Relaxed structures from a DFT study of these cases:
- the reaction Mg* + TMEDA(g) → Mg(TMEDA)* (TMEDA = tetramethylethylenediamine) at a top Mg atom (originally bonded to 5 F) on MgF2(110)
- the reaction Mg(TMEDA)* + 2 F* → Mg vacancy + MgF2(TMEDA)(g) (TMEDA = tetramethylethylenediamine) at a top Mg atom (originally bonded to 5 F) on MgF2(110)
- the reaction Mg* + 2 F* → Mg vacancy + MgF2(g) at a top Mg atom (originally bonded to 5 F) on MgF2(110)
- the reaction Mg* + 2 F* + TMEDA(g) → Mg vacancy + MgF2(TMEDA)(g) (TMEDA = tetramethylethylenediamine) at a top Mg atom (originally bonded to 5 F) on MgF2(110)
- the vacancy left by removing a top Mg atom (originally bonded to 5 F) and 2 F on MgF2(110)
- the etch reaction MgF2(s) + TMEDA(g) → MgF2(TMEDA)(g) (TMEDA = tetramethylethylenediamine) of bulk MgF2 (P42/mnm)
- a top Mg atom (originally bonded to 5 F) carrying 1 TMEDA (TMEDA = tetramethylethylenediamine) on MgF2(110)

They can include metastable forms and reference structures, such as a clean host or a free molecule. Learned potentials proposed many of the starting structures, and made any amorphous part.

A slab (C6F96H16Mg48N2), relaxed in r2SCAN+rVV10 with the first 40 atoms held:
168
Lattice="13.0206 0 0 6.5103 12.1487 0 0 0 30" pbc="T T F"
F 0.002 -0.001 6
F 6.512 -0.001 6
F 6.512 3.036 6
F 13.023 3.036 6
F 6.512 6.074 6
F 13.022 6.073 6
F 6.512 9.111 6
F 13.022 9.111 6
Mg 6.51 1.518 7.135
Mg 13.02 1.518 7.135
Mg 6.51 4.555 7.135
Mg 13.02 4.555 7.135
Mg 6.51 7.592 7.135
Mg 13.02 7.592 7.135
Mg 6.51 10.629 7.135
Mg 13.02 10.629 7.135
F 2.028 1.517 7.167
F 4.482 1.518 7.162
F 8.538 1.517 7.167
F 10.992 1.518 7.162
F 4.481 4.555 7.162
F 8.538 4.554 7.167
F 10.992 4.554 7.162
F 15.048 4.555 7.167
F 4.481 7.592 7.163
F 8.538 7.591 7.167
F 10.992 7.591 7.162
F 15.048 7.592 7.167
F 8.538 10.629 7.167
F 10.992 10.629 7.162
F 15.048 10.629 7.167
F 17.503 10.629 7.162
Mg 3.255 -0.001 7.346
Mg 9.765 -0.001 7.346
Mg 3.255 3.036 7.346
Mg 9.765 3.036 7.346
Mg 3.255 6.074 7.346
Mg 9.765 6.073 7.346
Mg 9.765 9.11 7.346
Mg 16.275 9.111 7.346
F 6.508 0.001 8.544
F 13.018 0 8.547
F 6.508 3.036 8.545
F 13.02 3.037 8.547
F 6.507 6.073 8.547
F 13.018 6.074 8.545
F 6.509 9.109 8.548
F 13.018 9.109 8.544
F 3.257 0.029 9.259
F 9.767 3.033 9.253
F 3.257 3.059 9.294
F 3.256 6.051 9.294
F 9.767 6.076 9.253
F 9.765 9.112 9.251
F 16.277 9.081 9.259
F 16.279 12.146 9.25
F 1.295 1.516 10.543
F 5.217 1.518 10.55
F 7.812 1.514 10.519
Mg 9.767 1.512 10.521
F 11.722 1.514 10.529
Mg 6.51 3.037 10.513
Mg 13.026 3.036 10.519
F 7.811 4.557 10.516
Mg 9.766 4.555 10.518
F 11.72 4.553 10.519
Mg 6.505 6.074 10.519
Mg 13.021 6.073 10.513
F 5.216 7.594 10.546
F 7.809 7.596 10.526
Mg 9.764 7.597 10.521
F 11.72 7.596 10.522
F 14.315 7.592 10.547
Mg 6.508 9.112 10.526
Mg 13.021 9.113 10.517
F 7.808 10.628 10.52
Mg 9.764 10.64 10.5
F 11.722 10.631 10.515
F 14.32 10.627 10.513
Mg 16.278 10.619 10.5
F 18.234 10.631 10.523
Mg 6.513 12.147 10.526
Mg 13.02 12.146 10.517
Mg 3.256 1.553 10.582
F 5.218 4.552 10.563
F 14.314 4.558 10.56
Mg 16.276 7.557 10.582
Mg 3.255 4.555 10.657
F 9.767 3.032 11.79
F 9.762 6.077 11.79
F 9.767 9.123 11.79
F 16.285 9.134 11.783
F 9.756 12.125 11.783
F 16.273 12.136 11.79
F 3.237 3.025 11.922
F 3.273 6.085 11.922
F 6.559 3.032 12.49
F 12.997 3.027 12.497
F 6.537 6.083 12.497
F 12.975 6.077 12.49
F 6.529 9.128 12.518
F 12.992 9.133 12.501
F 13.053 12.125 12.501
F 19.516 12.13 12.518
Mg 3.259 0.001 13.675
Mg 9.776 3.033 13.693
Mg 9.756 6.077 13.693
Mg 9.769 9.12 13.694
Mg 16.274 9.108 13.675
Mg 16.274 12.138 13.694
F 4.515 1.484 13.79
F 15.018 7.626 13.793
F 2 1.461 13.893
Mg 6.521 1.51 13.857
F 8.546 1.513 13.888
F 10.989 1.504 13.884
Mg 13.012 1.509 13.892
F 4.511 4.549 13.936
Mg 6.517 4.55 13.854
F 8.546 4.545 13.877
F 10.987 4.564 13.876
Mg 13.016 4.56 13.854
F 15.021 4.561 13.938
F 4.513 7.648 13.892
Mg 6.521 7.6 13.893
F 8.544 7.606 13.887
F 10.987 7.597 13.886
Mg 13.011 7.599 13.857
Mg 6.512 10.629 13.938
F 8.541 10.631 13.918
F 10.996 10.634 13.911
Mg 13.022 10.629 13.923
F 15.048 10.624 13.913
F 17.503 10.627 13.916
Mg 3.242 3.014 13.978
Mg 3.27 6.095 13.979
F 6.543 3.034 15.029
F 12.934 3.052 15.023
F 6.597 6.057 15.023
F 12.989 6.075 15.029
F 6.521 0.016 15.054
F 13.008 0.01 15.08
F 6.524 9.1 15.08
F 13.011 9.093 15.054
H 3.961 0.719 16.21
H 15.57 8.389 16.214
H 5.24 1.949 16.27
N 3.264 2.72 16.296
H 4.668 4.252 16.35
N 16.267 6.389 16.297
H 14.292 7.158 16.272
H 14.864 4.857 16.352
H 1.691 1.341 16.552
C 4.256 1.679 16.638
C 15.275 7.428 16.64
H 4.82 7.768 16.553
H 14.22 3.007 16.735
H 5.312 6.102 16.735
C 2.001 2.31 16.944
C 3.764 3.982 16.896
C 2.747 5.126 16.897
C 4.51 6.799 16.945
H 4.299 1.549 17.727
H 15.232 7.556 17.73
H 4.073 3.773 17.931
H 15.461 5.335 17.932
H 2.154 2.221 18.029
H 4.358 6.888 18.029

A molecule (C6F2H16MgN2), relaxed in r2SCAN+rVV10:
27
C6F2H16MgN2
Mg -0.87 -1.426 -0.211
F 0.308 -2.775 -0.322
F -2.612 -0.992 -0.234
N -0.072 -0.261 1.452
C -1.149 0.46 2.144
C 0.66 -1.111 2.401
C 0.856 0.673 0.787
C 0.275 1.212 -0.511
N -0.007 0.129 -1.472
C -0.966 0.59 -2.485
C 1.224 -0.346 -2.118
H -1.83 -0.26 2.593
H -0.743 1.116 2.926
H -1.729 1.046 1.434
H -0.044 -1.778 2.9
H 1.173 -0.509 3.163
H 1.377 -1.721 1.855
H 1.779 0.128 0.584
H 1.112 1.509 1.454
H 0.964 1.95 -0.947
H -0.667 1.726 -0.312
H -1.145 -0.213 -3.199
H -1.911 0.83 -2
H -0.584 1.464 -3.029
H 1.707 0.462 -2.685
H 1.914 -0.74 -1.376
H 0.98 -1.165 -2.792
